Relaxed surfaces of MgGeAs2 (I-42d)

Miller indices refer to the conventional cell with roughly a = 6.0 Å, c = 11.1 Å. A slab's termination, or an adsorbate's site, needn't be the most stable one. Unless it was free, the lattice is the bulk crystal's, which may come from another functional.

A (110) slab with H added as an adsorbate (As8Ge4HMg4, net moment 1 μB), relaxed in r2SCAN+rVV10 with the first 8 atoms held:
17
Lattice="6.9413 0 0 -1.8447 6.6917 0 0 0 20.8396" pbc="T T F"
As 2.805 5.971 5.587
As -0.021 2.412 5.938
Mg 2.384 3.509 6.367
Ge 6.617 0.061 6.485
As -0.635 5.728 8.021
Mg 1.867 6.622 7.981
Ge -0.826 3.285 8.056
As 3.807 2.52 8.276
As 0.338 2.561 10.093
Ge 2.678 3.298 10.312
As 2.838 5.737 10.266
Mg -1.64 6.655 10.275
Mg 5.751 3.351 12.025
Ge 3.638 0.002 12.243
As -0.43 5.766 12.435
As 3.382 2.427 12.482
H -0.97 6.59 13.575

A (110) slab with H added as an adsorbate (As8Ge4HMg4, net moment 1 μB), relaxed in r2SCAN+rVV10 with the first 8 atoms held:
17
Lattice="6.9413 0 0 -1.8447 6.6917 0 0 0 20.8396" pbc="T T F"
As 2.805 5.971 5.587
As -0.021 2.412 5.938
Mg 2.384 3.509 6.367
Ge 6.617 0.061 6.485
As -0.635 5.728 8.021
Mg 1.867 6.622 7.981
Ge -0.826 3.285 8.056
As 3.807 2.52 8.276
As 0.348 2.552 10.084
As 2.838 5.709 10.232
Ge 2.691 3.275 10.323
Mg -1.649 6.63 10.29
Mg 5.795 3.293 12.074
Ge 1.762 6.659 12.2
As -0.435 5.733 12.397
As 3.402 2.386 12.469
H 2.607 6.242 13.421

A (110) slab with H added as an adsorbate (As8Ge4HMg4), relaxed in r2SCAN+rVV10 with the first 8 atoms held:
17
Lattice="6.9413 0 0 -1.8447 6.6917 0 0 0 20.8396" pbc="T T F"
As 2.805 5.971 5.587
As -0.021 2.412 5.938
Mg 2.384 3.509 6.367
Ge 6.617 0.061 6.485
As -0.635 5.728 8.021
Mg 1.867 6.622 7.981
Ge -0.826 3.285 8.056
As 3.807 2.52 8.276
As 0.351 2.595 10.075
As 2.946 5.74 10.243
H 2.343 0.607 10.254
Ge 2.695 3.341 10.303
Mg -1.507 6.657 10.418
Ge 3.076 0.125 11.588
Mg 5.827 3.491 12.02
As 3.437 2.415 12.407
As -0.611 5.908 12.807
